Relaxed structures from a DFT study of SiHCl3 adsorbed on bare bixbyite Y2O3(111)

They can include metastable forms and reference structures, such as a clean host or a free molecule. Learned potentials proposed many of the starting structures, and made any amorphous part.

A slab (Cl3HO72SiY48), relaxed in r2SCAN+rVV10 with the first 40 atoms held:
125
Lattice="14.9658 0 0 -7.4829 12.9608 0 0 0 29" pbc="T T F"
O -0.028 6.558 5
O -1.793 9.699 5
O 1.81 9.658 5.001
O 3.585 6.307 5.317
O -3.818 6.697 5.316
O 0.222 12.912 5.317
O 9.199 3.11 5.449
O 7.665 6.412 5.45
O 10.955 0.029 5.457
O 5.573 3.434 5.451
O 2.027 3.454 5.459
O 9.457 9.473 5.458
Y 7.277 2.026 5.811
Y 9.565 5.29 5.811
Y 5.596 5.64 5.811
Y -0.003 8.639 5.75
Y -1.866 5.791 5.893
Y 3.393 8.45 5.894
Y -1.538 11.675 5.894
Y 11.103 2.109 6.04
Y 3.754 2.286 6.041
Y 1.62 5.535 6.039
Y 7.582 8.562 6.041
Y -3.504 8.785 6.039
Y 1.873 11.597 6.039
Y 0.318 2.337 6.259
Y -5.621 11.512 6.259
Y 5.294 12.068 6.259
O 1.976 0.774 6.368
O 13.301 1.325 6.368
O 7.161 10.857 6.368
O 5.379 0.816 6.641
O 11.563 4.25 6.64
O 5.496 7.889 6.642
O -0.355 4.382 6.806
O 3.86 10.463 6.805
O -3.515 11.072 6.805
O -1.696 7.598 7.076
O 1.743 7.694 7.076
O -0.058 10.624 7.076
O 7.556 2.272 7.973
O 5.676 5.273 7.973
O 9.205 5.384 7.969
O 10.994 1.897 8.212
O 3.627 2.486 8.21
O 7.813 8.584 8.215
O 0.29 2.103 8.438
O 2.016 5.121 8.351
O -4.053 8.66 8.351
O -5.807 11.666 8.435
O 2.027 12.121 8.37
O 5.518 12.15 8.451
Y 2.134 0.88 8.805
Y 5.593 1.345 8.796
Y 13.122 1.415 8.811
Y 11.012 4.183 8.828
Y 5.853 7.459 8.81
Y 7.198 10.668 8.882
Y 0 4.323 9.009
Y 7.48 4.313 9.005
Y -3.754 10.784 9.02
Y 3.732 10.796 9.025
Y 9.11 1.172 9.222
Y 3.951 4.48 9.223
Y 1.83 7.225 9.197
Y 9.387 7.284 9.198
Y -2.138 7.756 9.214
Y 0.268 10.911 9.221
O -0.272 6.508 9.561
O 1.959 9.443 9.608
O -1.736 9.973 9.643
O 4.048 0.004 9.658
O -2.011 3.5 9.674
O 5.467 9.476 9.709
O 7.14 0.06 9.824
O 11.319 6.171 9.847
O 3.971 6.741 9.822
O 9.276 3.357 10.048
O 7.393 6.333 10.033
O 5.751 3.232 10.052
O 13.195 0.926 10.945
O 1.686 0.993 10.96
O 7.64 10.965 11.047
O 0.343 4.245 11.22
O -4.068 10.629 11.238
O 3.609 11.129 11.243
O 9.514 7.836 11.315
O 9.464 0.741 11.389
O 3.386 4.378 11.39
O -1.899 7.841 11.515
O 1.67 7.304 11.658
O 0.273 10.713 11.713
Y -0.32 6.306 11.752
Y 2.161 9.524 11.789
Y -1.966 10.046 11.878
Y -3.918 12.863 11.872
Y 7.391 0.055 11.994
Y -1.662 3.142 11.979
Y 3.851 6.527 11.994
Y 5.609 9.982 12.008
Y 11.535 0.184 12.15
Y 1.84 2.845 12.126
Y -3.745 6.488 12.095
Y 14.87 0.035 12.164
Y 9.364 3.022 12.215
Y 5.395 3.34 12.218
Y 7.67 6.564 12.197
Y 9.078 9.743 12.252
O -2.001 12.162 12.535
O 7.295 2.224 12.572
O -2.049 5.213 12.557
O 9.405 5.225 12.557
O 5.752 5.502 12.578
O 4.001 8.607 12.581
O 3.793 1.929 12.702
O 11.367 2.327 12.706
O 7.231 8.63 12.691
O -0.01 2.066 12.976
O 5.678 11.951 13.019
O -5.648 12.018 13.337
Cl -3.715 8.788 13.892
Si -5.534 11.941 14.944
H -4.147 11.834 15.418
Cl 8.391 10.262 15.517
Cl 1.083 0.593 15.84

A slab (Cl3HO72SiY48), relaxed in r2SCAN+rVV10 with the first 40 atoms held:
125
Lattice="14.9658 0 0 -7.4829 12.9608 0 0 0 29" pbc="T T F"
O -0.028 6.558 5
O -1.793 9.699 5
O 1.81 9.658 5.001
O 3.585 6.307 5.317
O -3.818 6.697 5.316
O 0.222 12.912 5.317
O 9.199 3.11 5.449
O 7.665 6.412 5.45
O 10.955 0.029 5.457
O 5.573 3.434 5.451
O 2.027 3.454 5.459
O 9.457 9.473 5.458
Y 7.277 2.026 5.811
Y 9.565 5.29 5.811
Y 5.596 5.64 5.811
Y -0.003 8.639 5.75
Y -1.866 5.791 5.893
Y 3.393 8.45 5.894
Y -1.538 11.675 5.894
Y 11.103 2.109 6.04
Y 3.754 2.286 6.041
Y 1.62 5.535 6.039
Y 7.582 8.562 6.041
Y -3.504 8.785 6.039
Y 1.873 11.597 6.039
Y 0.318 2.337 6.259
Y -5.621 11.512 6.259
Y 5.294 12.068 6.259
O 1.976 0.774 6.368
O 13.301 1.325 6.368
O 7.161 10.857 6.368
O 5.379 0.816 6.641
O 11.563 4.25 6.64
O 5.496 7.889 6.642
O -0.355 4.382 6.806
O 3.86 10.463 6.805
O -3.515 11.072 6.805
O -1.696 7.598 7.076
O 1.743 7.694 7.076
O -0.058 10.624 7.076
O 7.539 2.288 7.974
O 5.671 5.277 7.981
O 9.204 5.407 7.972
O 11.001 1.902 8.207
O 3.633 2.482 8.219
O 7.819 8.572 8.209
O 0.29 2.103 8.446
O 2.007 5.138 8.367
O -4.058 8.654 8.357
O -5.793 11.651 8.439
O 2.017 12.133 8.35
O 5.507 12.155 8.437
Y 2.138 0.882 8.81
Y 5.595 1.34 8.826
Y 11.014 4.159 8.806
Y 5.845 7.461 8.809
Y 7.167 10.668 8.825
Y 13.124 1.399 8.871
Y 0.004 4.32 9.018
Y 7.479 4.33 9.012
Y -3.74 10.786 9.011
Y 3.725 10.799 9.027
Y 9.112 1.191 9.182
Y 3.942 4.486 9.233
Y 1.828 7.266 9.223
Y 9.377 7.298 9.223
Y -2.145 7.73 9.185
Y 0.288 10.923 9.213
O -0.283 6.524 9.602
O -1.716 9.908 9.574
O -2.011 3.511 9.684
O 1.965 9.469 9.652
O 5.452 9.465 9.665
O -3.435 12.939 9.691
O 11.322 6.144 9.818
O 3.958 6.743 9.829
O 7.151 0.072 9.883
O 9.276 3.385 10.041
O 5.758 3.243 10.058
O 7.408 6.365 10.057
O 7.561 10.969 10.946
O 13.184 0.94 10.998
O 1.711 1.048 10.955
O 0.364 4.252 11.232
O 3.652 11.153 11.207
O 9.516 0.805 11.306
O -3.906 10.595 11.285
O 3.405 4.383 11.413
O 9.606 7.852 11.388
O -1.983 7.834 11.615
O 0.181 10.722 11.565
O 1.65 7.353 11.71
Y -0.303 6.29 11.782
Y -1.868 9.963 11.762
Y 2.183 9.637 11.893
Y -4.067 12.853 11.933
Y 7.649 0.045 12.048
Y -1.646 3.089 12
Y 11.203 6.342 11.991
Y 3.84 6.551 12.003
Y 5.612 10.007 11.979
Y 1.861 2.861 12.152
Y 9.377 3.017 12.211
Y 5.419 3.345 12.216
Y 7.675 6.622 12.224
Y 9.021 9.927 12.152
Y 14.925 0.008 12.266
Y 11.505 0.14 12.278
O 4.014 8.626 12.548
O 7.316 2.174 12.581
O -2.032 5.187 12.569
O 9.377 5.217 12.573
O 5.766 5.528 12.578
O 3.841 1.91 12.7
O 11.36 2.343 12.731
O 7.275 8.699 12.719
O 0.029 2.083 13.029
O -5.698 11.931 12.999
O 5.701 11.918 13.039
O -1.96 12.133 13.015
Cl 1.952 11.841 13.914
Si -1.965 11.861 14.594
Cl -2.043 9.748 14.745
H -0.741 12.273 15.29
Cl -3.586 12.578 15.564

A slab (Cl3HO72SiY48), relaxed in r2SCAN+rVV10 with the first 40 atoms held:
125
Lattice="14.9658 0 0 -7.4829 12.9608 0 0 0 29" pbc="T T F"
O -0.028 6.558 5
O -1.793 9.699 5
O 1.81 9.658 5.001
O 3.585 6.307 5.317
O -3.818 6.697 5.316
O 0.222 12.912 5.317
O 9.199 3.11 5.449
O 7.665 6.412 5.45
O 10.955 0.029 5.457
O 5.573 3.434 5.451
O 2.027 3.454 5.459
O 9.457 9.473 5.458
Y 7.277 2.026 5.811
Y 9.565 5.29 5.811
Y 5.596 5.64 5.811
Y -0.003 8.639 5.75
Y -1.866 5.791 5.893
Y 3.393 8.45 5.894
Y -1.538 11.675 5.894
Y 11.103 2.109 6.04
Y 3.754 2.286 6.041
Y 1.62 5.535 6.039
Y 7.582 8.562 6.041
Y -3.504 8.785 6.039
Y 1.873 11.597 6.039
Y 0.318 2.337 6.259
Y -5.621 11.512 6.259
Y 5.294 12.068 6.259
O 1.976 0.774 6.368
O 13.301 1.325 6.368
O 7.161 10.857 6.368
O 5.379 0.816 6.641
O 11.563 4.25 6.64
O 5.496 7.889 6.642
O -0.355 4.382 6.806
O 3.86 10.463 6.805
O -3.515 11.072 6.805
O -1.696 7.598 7.076
O 1.743 7.694 7.076
O -0.058 10.624 7.076
O 7.556 2.28 7.973
O 5.695 5.279 7.97
O 9.214 5.407 7.974
O 10.993 1.9 8.209
O 3.622 2.476 8.213
O 7.819 8.572 8.21
O 0.277 2.099 8.435
O 2.001 5.121 8.353
O -4.034 8.657 8.37
O 2.035 12.146 8.351
O 5.511 12.161 8.438
O -5.806 11.665 8.45
Y 5.575 1.34 8.809
Y 13.129 1.412 8.802
Y 11 4.172 8.798
Y 5.829 7.445 8.829
Y 7.172 10.652 8.805
Y 2.126 0.902 8.875
Y 0.012 4.316 9.025
Y 7.484 4.322 9.006
Y -3.74 10.795 9.026
Y 3.735 10.8 9.009
Y 9.105 1.184 9.221
Y 3.957 4.487 9.198
Y 1.828 7.231 9.215
Y 9.388 7.304 9.221
Y -2.107 7.739 9.221
Y 0.305 10.934 9.197
O -0.293 6.471 9.646
O 1.978 9.472 9.561
O -1.681 9.938 9.607
O 12.932 3.503 9.667
O 5.451 9.469 9.677
O -3.46 12.958 9.707
O 7.138 0.07 9.821
O 11.335 6.158 9.82
O 3.954 6.717 9.847
O 5.779 3.235 10.034
O 7.413 6.356 10.048
O 9.286 3.365 10.052
O 7.56 10.952 10.94
O 13.254 0.963 10.953
O 1.654 1.138 11.036
O 0.304 4.123 11.246
O -3.966 10.525 11.245
O 3.636 11.134 11.223
O 3.419 4.319 11.314
O 9.476 0.743 11.388
O 9.581 7.83 11.387
O 1.636 7.399 11.514
O -1.938 7.846 11.715
O 0.318 10.757 11.658
Y 2.177 9.53 11.752
Y -1.851 10.073 11.788
Y -1.7 3.136 11.892
Y -0.241 6.237 11.881
Y 7.383 0.073 11.993
Y 11.214 6.378 11.991
Y 5.588 9.954 11.986
Y -3.971 12.832 12.007
Y 11.577 0.173 12.119
Y 3.729 6.472 12.097
Y 7.5 12.857 12.12
Y 9.371 3.004 12.218
Y 5.438 3.36 12.2
Y 7.659 6.6 12.216
Y 9.034 9.897 12.153
Y 1.981 2.993 12.257
O -2.063 5.152 12.51
O 7.32 2.231 12.577
O 9.384 5.209 12.57
O 5.733 5.532 12.557
O 3.99 8.582 12.557
O -1.976 12.126 12.58
O 3.865 1.949 12.704
O 11.391 2.314 12.703
O 7.262 8.684 12.713
O -5.717 11.91 13.014
O 5.703 11.938 12.989
O -0.078 2.013 13.319
Cl 1.749 5.355 13.888
Si -0.121 1.95 14.93
H 14.314 0.678 15.442
Cl 1.81 2.155 15.599
Cl -1.259 3.477 15.665
